Relaxed crystal structures

BaCa3SiN4 (I41/a), relaxed in HSE06:
{"group": "I4_1/a", "origin": 2, "cell": {"a": 12.337, "c": 15.492}, "sites": [["Ba", "16f", 0.2436, 0.0187, 0.3386], ["Ca", "16f", -0.0121, 0.385, 0.8257], ["Ca", "16f", 0.0107, 0.4117, 0.561], ["Ca", "16f", 0.0237, 0.3889, 0.0537], ["Si", "16f", 0.0525, 0.4333, 0.3032], ["N", "16f", 0.02, 0.1001, 0.4016], ["N", "16f", 0.014, 0.0846, 0.2035], ["N", "16f", 0.0871, 0.074, 0.6872], ["N", "16f", 0.1109, 0.0712, 0.9488]]}

SrMg3GeN4 (I41/a), relaxed in HSE06:
{"group": "I4_1/a", "origin": 2, "cell": {"a": 11.734, "c": 13.599}, "sites": [["Sr", "16f", 0.2414, 0.0067, 0.3199], ["Mg", "16f", 0.0107, 0.3975, 0.8178], ["Mg", "16f", 0.0227, 0.4096, 0.5603], ["Mg", "16f", 0.0258, 0.4067, 0.0626], ["Ge", "16f", 0.0316, 0.4224, 0.3082], ["N", "16f", 0.0556, 0.0913, 0.4234], ["N", "16f", 0.0613, 0.0778, 0.1957], ["N", "16f", 0.0794, 0.0769, 0.6855], ["N", "16f", 0.0873, 0.084, 0.9452]]}

SrCa3SiN4 (I41/a), relaxed in HSE06:
{"group": "I4_1/a", "origin": 2, "cell": {"a": 12.214, "c": 15.255}, "sites": [["Sr", "16f", 0.2353, 0.0257, 0.3579], ["Ca", "16f", -0.0205, 0.3804, 0.8315], ["Ca", "16f", -0.0002, 0.4098, 0.5591], ["Ca", "16f", 0.0305, 0.3934, 0.0529], ["Si", "16f", 0.0514, 0.4412, 0.2966], ["N", "16f", 0.0246, 0.0976, 0.3945], ["N", "16f", 0.0243, 0.0705, 0.1987], ["N", "16f", 0.0913, 0.081, 0.6893], ["N", "16f", 0.1187, 0.0711, 0.9582]]}

CaMg3SiN4 (I41/a), relaxed in HSE06:
{"group": "I4_1/a", "origin": 2, "cell": {"a": 11.371, "c": 13.399}, "sites": [["Ca", "16f", 0.2255, 0.0147, 0.4033], ["Mg", "16f", 0.0067, 0.3842, 0.3222], ["Mg", "16f", 0.0157, 0.0887, 0.0603], ["Mg", "16f", 0.0294, 0.0942, 0.5611], ["Si", "16f", 0.0399, 0.0691, 0.8032], ["N", "16f", 0.0398, 0.3992, 0.9136], ["N", "16f", 0.0537, 0.4287, 0.699], ["N", "16f", 0.0874, 0.4225, 0.1843], ["N", "16f", 0.0996, 0.42, 0.4539]]}

CaMg3GeN4 (I41/a), relaxed in HSE06:
{"group": "I4_1/a", "origin": 2, "cell": {"a": 11.626, "c": 13.494}, "sites": [["Ca", "16f", 0.2306, 0.0108, 0.4032], ["Mg", "16f", -0.003, 0.3931, 0.3183], ["Mg", "16f", 0.0185, 0.0892, 0.0601], ["Mg", "16f", 0.0276, 0.0924, 0.5611], ["Ge", "16f", 0.0348, 0.0747, 0.8056], ["N", "16f", 0.0532, 0.4045, 0.9202], ["N", "16f", 0.0617, 0.4261, 0.6945], ["N", "16f", 0.0855, 0.4214, 0.1841], ["N", "16f", 0.0926, 0.421, 0.4487]]}
